Relaxed structures from a DFT study of these cases:
- the reaction Li* + F* + CH3OH(g) → Li(OCH3)* + HF(g) at a top Li atom (originally bonded to 5 F) on LiF(100)
- the reaction Li(OCH3)* → Li vacancy + Li(OCH3)(g) at a top Li atom (originally bonded to 5 F) on LiF(100)
- the reaction Li* + F* → Li vacancy + LiF(g) at a top Li atom (originally bonded to 5 F) on LiF(100)
- the reaction Li* + F* + CH3OH(g) → Li vacancy + Li(OCH3)(g) + HF(g) at a top Li atom (originally bonded to 5 F) on LiF(100)
- the etch reaction LiF(s) + CH3OH(g) → Li(OCH3)(g) + HF(g) of bulk LiF (Fm-3m)
- the reaction Li* + F* + Si(CH3)3(OCH3)(g) → Li(OCH3)* + SiF(CH3)3(g) at a top Li atom (originally bonded to 5 F) on LiF(100)
- the reaction Li* + F* + Si(CH3)3(OCH3)(g) → Li vacancy + Li(OCH3)(g) + SiF(CH3)3(g) at a top Li atom (originally bonded to 5 F) on LiF(100)
- a top Li atom (originally bonded to 5 F) carrying 1 OCH3 (the surface has 1 F fewer) on LiF(100)

They can include metastable forms and reference structures, such as a clean host or a free molecule. Learned potentials proposed many of the starting structures, and made any amorphous part.

A slab (1 C, 74 F, 3 H, 75 Li and 1 O atoms), relaxed in r2SCAN+rVV10 with the first 60 atoms held:
154
Lattice="11.5842 0 0 -5.4514 10.2214 0 0 0 27.5" pbc="T T F"
F 0 0 6
F 2.726 0.682 6
F 5.452 1.363 6
F 8.177 2.044 6
F -0.681 2.726 6
F 2.045 3.407 6
F 4.77 4.088 6
F 7.496 4.77 6
F -1.363 5.451 6
F 1.363 6.133 6
F 4.089 6.814 6
F 6.814 7.496 6
F -2.044 8.177 6
F 0.682 8.859 6
F 3.407 9.54 6
Li 7.155 0.34 6.057
Li 9.881 1.022 6.057
Li 1.022 1.703 6.057
Li 3.748 2.385 6.057
Li 6.473 3.066 6.057
Li 9.199 3.748 6.058
Li 0.341 4.429 6.057
Li 3.066 5.111 6.057
Li 5.792 5.792 6.057
Li -3.066 6.473 6.057
Li -0.341 7.155 6.058
Li 2.385 7.836 6.057
Li 5.111 8.518 6.057
Li -3.748 9.199 6.057
Li -1.022 9.881 6.058
Li 0 0 7.998
F 7.155 0.341 8.009
Li 2.725 0.681 7.998
F 9.881 1.022 8.008
Li 5.451 1.363 7.999
F 1.023 1.704 8.008
Li 8.177 2.044 7.998
F 3.748 2.385 8.009
Li -0.682 2.725 7.998
F 6.474 3.067 8.008
Li 2.044 3.407 7.998
F 9.2 3.748 8.008
Li 4.77 4.088 7.998
F 0.341 4.429 8.008
Li 7.495 4.77 7.998
F 3.067 5.111 8.009
Li -1.363 5.451 7.998
F 5.793 5.792 8.008
Li 1.363 6.133 7.998
F -3.066 6.474 8.008
Li 4.088 6.814 7.998
F -0.34 7.155 8.008
Li 6.814 7.495 7.998
F 2.385 7.837 8.009
Li -2.045 8.177 7.998
F 5.111 8.518 8.008
Li 0.681 8.858 7.998
F -3.747 9.199 8.008
Li 3.407 9.54 7.998
F -1.022 9.881 8.008
F 0 0 9.991
Li 7.155 0.341 9.993
F 2.727 0.681 9.991
Li 9.88 1.022 9.993
F 5.453 1.366 9.996
Li 1.023 1.703 9.992
F 8.177 2.046 9.995
Li 3.748 2.385 9.993
F -0.683 2.727 9.994
Li 6.474 3.067 9.995
F 2.045 3.407 9.991
Li 9.199 3.748 9.994
F 4.772 4.089 9.996
Li 0.341 4.43 9.993
F 7.496 4.77 9.997
Li 3.067 5.11 9.993
F -1.364 5.452 9.994
Li 5.793 5.792 9.995
F 1.364 6.133 9.992
Li -3.067 6.474 9.994
F 4.092 6.812 9.994
Li -0.34 7.155 9.993
F 6.815 7.494 9.996
Li 2.385 7.837 9.992
F -2.046 8.175 9.994
Li 5.112 8.518 9.993
F 0.68 8.859 9.991
Li -3.748 9.199 9.993
F 3.407 9.54 9.991
Li -1.022 9.881 9.993
Li 0 0.002 11.987
F 7.153 0.339 11.975
Li 2.725 0.682 11.988
F 9.882 1.022 11.973
Li 5.45 1.36 11.989
F 1.022 1.704 11.974
Li 8.178 2.038 11.995
F 3.748 2.383 11.976
Li -0.68 2.725 11.989
F 6.479 3.075 11.99
Li 2.043 3.407 11.987
F 9.19 3.754 11.986
Li 4.764 4.087 11.996
F 0.341 4.429 11.973
Li 7.497 4.771 11.992
F 3.067 5.111 11.975
Li -1.356 5.454 11.994
F 5.803 5.786 11.989
Li 1.365 6.133 11.987
F -3.07 6.466 11.987
Li 4.087 6.815 11.989
F -0.34 7.157 11.974
Li 6.814 7.502 11.995
F 2.385 7.836 11.974
Li -2.043 8.18 11.99
F 5.11 8.518 11.973
Li 0.682 8.858 11.987
F -3.746 9.201 11.975
Li 3.408 9.539 11.986
F -1.023 9.881 11.976
Li 7.159 0.333 13.929
Li 9.879 1.018 13.928
Li 1.018 1.706 13.927
Li 3.74 2.385 13.929
Li 6.464 3.049 13.922
Li 9.211 3.742 13.919
Li 0.344 4.433 13.928
Li 3.062 5.108 13.928
Li 5.776 5.801 13.922
Li -3.058 6.485 13.919
Li -0.333 7.156 13.929
Li 2.389 7.834 13.927
Li 5.112 8.523 13.928
Li -3.751 9.206 13.929
Li -1.023 9.88 13.928
F -0.002 0.009 13.985
F 2.723 0.683 13.987
F 5.448 1.357 13.987
F 8.184 2.012 13.985
F -0.682 2.726 13.985
F 2.035 3.406 13.986
F 4.739 4.08 13.988
F -1.331 5.461 13.985
F 1.372 6.135 13.984
F 4.088 6.815 13.985
F 6.808 7.529 13.985
F -2.042 8.182 13.988
F 0.684 8.857 13.987
F 3.41 9.532 13.986
O 7.495 4.77 14.225
C 7.558 4.789 15.631
H 8.268 4.048 16.039
H 7.871 5.768 16.035
H 6.584 4.565 16.1

A molecule (1 C, 3 H, 1 Li and 1 O atoms), relaxed in r2SCAN+rVV10:
6
pbc="F F F"
Li -1.541 -0.707 1.766
O -0.543 -0.249 0.622
C 0.321 0.147 -0.368
H 1.311 0.438 0.025
H 0.506 -0.648 -1.112
H -0.054 1.018 -0.934
